Relaxed surfaces of ZnGa28Fe3N32 (P3m1)

Miller indices refer to the conventional cell with roughly a = 12.7 Å, c = 5.2 Å. A slab's termination, or an adsorbate's site, needn't be the most stable one. Unless it was free, the lattice is the bulk crystal's, which may come from another functional.

A (10-10) slab (3 Fe, 28 Ga, 32 N and 1 Zn atoms, net moment 1.4 μB), relaxed in PBEsol with the first 32 atoms held:
64
Lattice="5.1912 0 0 0 12.7114 0 0 0 23.3926" pbc="T T F"
Ga 5.184 1.593 9.829
Ga 0.005 4.763 9.845
N 1.961 4.766 9.845
Ga 0.005 7.948 9.845
N 1.961 7.946 9.845
Ga 5.184 11.119 9.829
N 1.952 1.582 9.85
N 1.952 11.129 9.85
Fe 2.602 0 10.758
N 4.541 0 10.775
Ga 2.607 3.171 10.764
N 4.557 3.182 10.778
Ga 2.607 6.356 10.766
N 4.56 6.356 10.768
Ga 2.607 9.541 10.764
N 4.557 9.53 10.778
Ga 0.004 0 12.604
N 1.963 0 12.609
Ga 0.009 3.179 12.603
N 1.961 3.177 12.605
Ga 0.005 6.356 12.609
N 1.962 6.356 12.609
Ga 0.009 9.533 12.603
N 1.961 9.534 12.605
Ga 2.609 1.595 13.518
N 4.56 1.588 13.53
Ga 2.609 4.763 13.525
N 4.558 4.759 13.519
Ga 2.609 7.948 13.525
N 4.558 7.953 13.519
Ga 2.609 11.117 13.518
N 4.56 11.123 13.53
N 1.98 0 7.117
N 1.955 3.188 7.097
N 1.963 6.356 7.1
N 1.955 9.524 7.097
Zn 0.112 0 7.304
Ga 0.17 6.356 7.344
Ga 0.16 3.172 7.354
Ga 0.16 9.54 7.354
Ga 2.594 1.588 7.873
Ga 2.579 4.766 7.905
Ga 2.579 7.946 7.905
Ga 2.594 11.123 7.873
N 4.511 1.64 8.008
N 4.525 4.779 7.974
N 4.525 7.933 7.974
N 4.511 11.071 8.008
N 1.908 1.568 15.425
Ga 5.117 1.568 15.418
N 1.904 4.791 15.422
Ga 5.113 4.785 15.413
N 1.904 7.92 15.422
Ga 5.113 7.927 15.413
N 1.908 11.144 15.425
Ga 5.117 11.143 15.418
Fe 2.585 3.179 15.973
Fe 2.585 9.532 15.973
Ga 2.723 0 16.107
N 4.302 3.177 16.146
Ga 2.717 6.356 16.113
N 4.302 9.534 16.146
N 4.536 0 16.294
N 4.53 6.356 16.283

A (10-10) slab (3 Fe, 28 Ga, 32 N and 1 Zn atoms, net moment 4 μB), relaxed in PBEsol with the first 32 atoms held:
64
Lattice="5.1912 0 0 0 12.7114 0 0 0 23.3486" pbc="T T F"
Ga 0.017 0 9.837
N 1.97 0 9.833
Ga 0.002 3.191 9.849
N 1.965 3.175 9.818
Zn 0.014 6.356 9.834
N 2.018 6.356 9.833
Ga 0.002 9.52 9.849
N 1.965 9.537 9.818
Ga 2.627 4.788 10.745
Ga 2.627 7.923 10.745
Ga 2.618 1.593 10.753
N 4.568 1.578 10.754
N 4.548 4.712 10.788
N 4.548 7.999 10.788
Ga 2.618 11.118 10.753
N 4.568 11.134 10.754
Ga 0.016 1.593 12.593
N 1.972 1.59 12.593
Ga 0.004 4.763 12.577
N 1.964 4.773 12.599
Ga 0.004 7.948 12.577
N 1.964 7.938 12.599
Ga 0.016 11.119 12.593
N 1.972 11.121 12.593
Ga 2.618 0 13.514
N 4.571 0 13.517
Ga 2.618 3.185 13.512
N 4.568 3.174 13.526
Fe 2.613 6.356 13.506
N 4.552 6.356 13.523
Ga 2.618 9.526 13.512
N 4.568 9.537 13.526
N 1.972 1.612 7.124
N 1.972 11.1 7.124
N 1.955 4.726 7.159
N 1.955 7.986 7.159
Ga 0.157 1.601 7.33
Ga 0.134 4.775 7.343
Ga 0.134 7.936 7.343
Ga 0.157 11.11 7.33
N 4.491 6.356 7.813
N 4.536 0 7.939
Fe 2.567 3.177 7.941
N 4.517 3.171 7.948
Fe 2.567 9.534 7.941
N 4.517 9.54 7.948
Ga 2.592 0 7.951
Ga 2.587 6.356 7.979
N 1.935 0 15.391
N 1.933 3.174 15.39
Ga 5.175 3.178 15.449
N 1.925 6.356 15.41
N 1.933 9.537 15.39
Ga 5.175 9.533 15.449
Ga 5.175 0 15.452
Ga 5.173 6.356 15.461
Ga 2.769 1.591 16.019
Ga 2.767 4.772 16.001
Ga 2.767 7.939 16.001
Ga 2.769 11.12 16.019
N 4.562 1.587 16.265
N 4.56 4.763 16.266
N 4.56 7.949 16.266
N 4.562 11.124 16.265

A (11-20) slab (6 Fe, 56 Ga, 64 N and 2 Zn atoms, net moment 10.1 μB), relaxed in PBEsol with the first 64 atoms held:
128
Lattice="5.1912 0 0 -0.0111 22.0347 0 0 0 25.3525" pbc="T T F"
Ga 2.609 0.894 10.307
N 4.558 0.893 10.3
Ga 0.005 2.731 10.313
N 1.962 2.731 10.313
Ga 2.607 6.412 10.313
N 4.557 6.395 10.319
N 1.952 8.244 10.318
Ga 5.184 8.246 10.295
Ga 2.616 11.899 10.294
Ga 5.182 13.73 10.318
N 1.954 13.76 10.3
Ga 2.603 17.414 10.324
N 4.554 17.422 10.311
N 1.953 19.267 10.317
Ga 5.18 19.262 10.312
N 4.537 11.943 10.368
Ga 2.609 3.65 11.904
N 4.558 3.656 11.901
Ga 0.009 5.483 11.9
N 1.961 5.484 11.902
N 4.541 9.15 11.911
Fe 2.602 9.158 11.897
N 1.952 10.983 11.905
Ga 5.184 11.002 11.891
Ga 2.607 14.659 11.902
N 4.557 14.672 11.91
Ga 0.006 16.497 11.907
N 1.959 16.499 11.904
Fe 2.587 20.176 11.908
N 4.525 20.166 11.907
N 1.945 21.992 11.895
Ga 5.17 22.02 11.911
N 4.545 0.919 13.441
Ga 2.625 0.87 13.526
N 1.956 2.738 13.506
Ga 5.181 2.71 13.489
Ga 2.609 6.395 13.485
N 4.56 6.394 13.5
Ga 0.004 8.233 13.494
N 1.963 8.231 13.499
Ga 2.607 11.899 13.491
N 4.557 11.901 13.509
Ga 0.005 13.738 13.494
N 1.961 13.74 13.495
Ga 2.607 17.417 13.499
N 4.557 17.403 13.491
Ga -0.009 19.253 13.517
N 1.954 19.254 13.482
Fe 2.598 3.63 15.088
N 4.536 3.637 15.096
Ga 0 5.47 15.086
N 1.964 5.464 15.085
N 4.56 9.143 15.092
Ga 2.609 9.155 15.084
Ga 0.009 10.984 15.086
N 1.961 10.982 15.087
Ga 2.607 14.654 15.09
N 4.56 14.653 15.091
Ga 0.005 16.494 15.09
N 1.961 16.492 15.089
N 4.537 20.098 15.092
Ga 2.616 20.185 15.093
Zn 0.003 21.998 15.091
N 2.007 21.999 15.089
N 4.514 11.927 6.938
N 4.538 0.882 7.104
N 1.938 2.747 7.117
N 4.536 6.359 7.098
N 1.928 8.242 7.111
N 4.532 17.405 7.115
N 1.935 19.274 7.11
Ga 2.727 1.087 7.329
Ga 0.126 2.554 7.334
Ga 2.729 6.59 7.334
Ga 0.116 8.042 7.342
Ga 0.054 13.542 7.343
N 1.898 13.783 7.298
Ga 2.723 17.612 7.339
Ga 0.123 19.074 7.34
Ga 2.746 12.07 7.365
Zn 5.183 10.983 8.633
Ga 2.594 3.666 8.672
N 4.543 3.652 8.706
N 1.947 5.478 8.711
Ga 5.187 5.479 8.668
N 4.525 9.115 8.697
Ga 2.6 9.178 8.652
N 1.986 10.996 8.705
Fe 2.586 14.678 8.719
N 4.512 14.683 8.735
N 1.94 16.499 8.704
Ga 5.18 16.495 8.675
Ga 2.586 20.195 8.67
N 4.535 20.184 8.7
N 1.938 22.006 8.696
Ga 5.179 22.012 8.665
Ga 2.614 0.87 16.663
N 1.945 2.682 16.729
Ga 2.602 6.386 16.736
N 4.55 6.4 16.702
N 1.963 8.242 16.717
Ga 5.17 8.208 16.698
Ga 2.574 11.872 16.702
N 4.523 11.901 16.71
N 1.943 13.704 16.7
Ga 5.183 13.72 16.726
N 4.53 17.382 16.73
N 1.917 19.235 16.725
Ga 5.117 19.209 16.674
N 4.529 0.927 16.806
Ga 5.189 2.72 16.752
Ga 2.582 17.377 16.751
Fe 2.631 9.339 18.016
Fe 2.599 20.239 18.036
Ga 0.035 21.768 18.016
Ga 2.731 3.819 18.052
Ga 0.135 5.298 18.081
Ga 0.019 10.764 18.071
Ga 2.717 14.801 18.071
Ga 0.117 16.271 18.092
N 4.37 9.095 18.235
N 1.858 10.914 18.24
N 4.314 20.135 18.239
N 1.919 21.795 18.151
N 4.541 3.644 18.314
N 1.947 5.488 18.286
N 4.528 14.604 18.305
N 1.929 16.466 18.299

A (0001) slab (6 Fe, 56 Ga, 64 N and 2 Zn atoms, net moment 5.6 μB), relaxed in PBEsol with the first 64 atoms held:
128
Lattice="12.7114 0 0 6.3557 11.0443 0 0 0 22.5809" pbc="T T F"
N 3.181 1.831 9.649
N 9.53 1.831 9.649
N 6.356 1.836 9.679
N 12.711 1.9 9.659
N 4.767 4.594 9.676
N 7.944 4.594 9.676
N 11.114 4.605 9.674
N 14.308 4.605 9.674
N 6.356 7.35 9.66
N 9.537 7.347 9.676
N 15.886 7.347 9.676
N 12.711 7.356 9.678
N 7.999 10.085 9.659
N 11.134 10.119 9.678
N 14.289 10.119 9.678
N 17.424 10.085 9.659
Ga 4.763 2.758 10.305
Ga 7.949 2.758 10.305
Ga 11.137 2.756 10.295
Ga 14.286 2.756 10.295
Ga 3.177 5.521 10.317
Ga 6.356 5.52 10.312
Ga 9.534 5.521 10.317
Ga 12.711 5.515 10.313
Ga 7.948 8.295 10.304
Ga 11.119 8.279 10.316
Ga 14.304 8.279 10.316
Ga 17.474 8.295 10.304
Zn 6.356 11.038 10.316
Ga 9.52 11.023 10.305
Ga 12.711 11.035 10.32
Ga 15.903 11.023 10.305
N 3.181 0.008 12.268
N 9.53 0.008 12.268
N 1.607 2.754 12.261
N 4.756 2.753 12.27
N 7.955 2.753 12.27
N 11.105 2.754 12.261
N 3.178 5.517 12.27
N 6.356 5.513 12.271
N 9.533 5.517 12.27
N 12.711 5.513 12.27
N 4.773 8.272 12.263
N 7.938 8.272 12.263
N 11.121 8.277 12.272
N 14.301 8.277 12.272
N 6.356 11.037 12.32
N 12.711 11.038 12.273
Fe 3.172 1.831 12.902
Ga 6.356 1.818 12.919
Fe 9.54 1.831 12.902
Ga 12.711 1.799 12.929
Ga 4.761 4.604 12.916
Ga 7.951 4.604 12.916
Ga 11.119 4.596 12.916
Ga 14.304 4.596 12.916
Fe 6.356 7.363 12.912
Ga 9.526 7.357 12.917
Ga 12.711 7.355 12.917
Ga 15.896 7.357 12.917
Ga 7.923 10.124 12.928
Ga 11.118 10.116 12.92
Ga 14.305 10.116 12.92
Ga 17.499 10.124 12.928
N 6.356 0 7.137
N 3.182 5.516 7.133
N 9.529 5.516 7.133
N 6.356 11.039 7.13
N 12.711 5.47 7.22
N 11.079 8.306 7.222
N 14.344 8.306 7.222
N 3.172 0.189 7.353
N 9.54 0.189 7.353
N 1.751 2.656 7.354
N 4.639 2.683 7.356
N 8.072 2.683 7.356
N 10.96 2.656 7.354
N 6.356 5.669 7.359
N 4.936 8.188 7.357
N 7.775 8.188 7.357
Ga 11.087 4.645 7.649
Ga 14.336 4.645 7.649
Ga 9.555 7.302 7.65
Ga 15.868 7.302 7.65
Ga 12.711 7.359 7.597
Ga 6.356 1.741 7.699
Ga 12.711 1.745 7.716
Ga 4.687 4.644 7.696
Ga 8.024 4.644 7.696
Ga 11.181 10.127 7.653
Ga 14.242 10.127 7.653
Ga 7.87 10.162 7.716
Ga 17.553 10.162 7.716
Fe 3.186 1.84 7.76
Fe 9.525 1.84 7.76
Fe 6.356 7.348 7.766
N 6.356 1.789 14.941
N 4.728 4.619 14.941
N 7.984 4.619 14.941
N 11.082 4.632 14.938
N 14.341 4.632 14.938
N 9.544 7.304 14.938
N 15.879 7.304 14.938
N 11.174 10.132 14.941
N 14.249 10.132 14.941
N 12.711 1.885 14.994
N 12.711 7.356 15.024
N 7.99 10.09 14.994
N 17.432 10.09 14.994
Ga 3.222 0.004 15.218
Ga 9.489 0.004 15.218
Ga 1.616 2.792 15.216
Ga 4.789 2.771 15.217
Ga 7.922 2.771 15.217
Ga 11.095 2.792 15.216
Ga 6.356 5.495 15.22
Ga 12.711 5.474 15.243
Ga 4.752 8.237 15.222
Ga 7.96 8.237 15.222
Ga 11.083 8.3 15.242
Ga 14.339 8.3 15.242
Zn 6.356 11.039 15.286
N 3.188 1.841 15.368
N 9.523 1.841 15.368
N 6.356 7.344 15.387
Ga 6.356 0.001 16.08
Ga 3.182 5.515 16.077
Ga 9.529 5.515 16.077
